Relaxed crystal structures

AgGaO2 (P63/mmc), relaxed in HSE06:
{"group": "P6_3/mmc", "cell": {"a": 2.997, "c": 12.372}, "sites": [["Ag", "2c", "1/3", "2/3", 0.25], ["Ga", "2a", 0, 0, 0], ["O", "4f", "1/3", "2/3", 0.0806]]}

MgZnO2 (R-3m), relaxed in HSE06:
{"group": "R-3m", "cell": {"a": 3.001, "c": 14.638}, "sites": [["Zn", "3a", 0, 0, 0], ["Mg", "3b", 0, 0, 0.5], ["O", "6c", 0, 0, 0.2477]]}

AuGaO2 (P63/mmc), relaxed in HSE06:
{"group": "P6_3/mmc", "cell": {"a": 3.014, "c": 12.241}, "sites": [["Au", "2c", "1/3", "2/3", 0.25], ["Ga", "2a", 0, 0, 0], ["O", "4f", "1/3", "2/3", 0.0803]]}
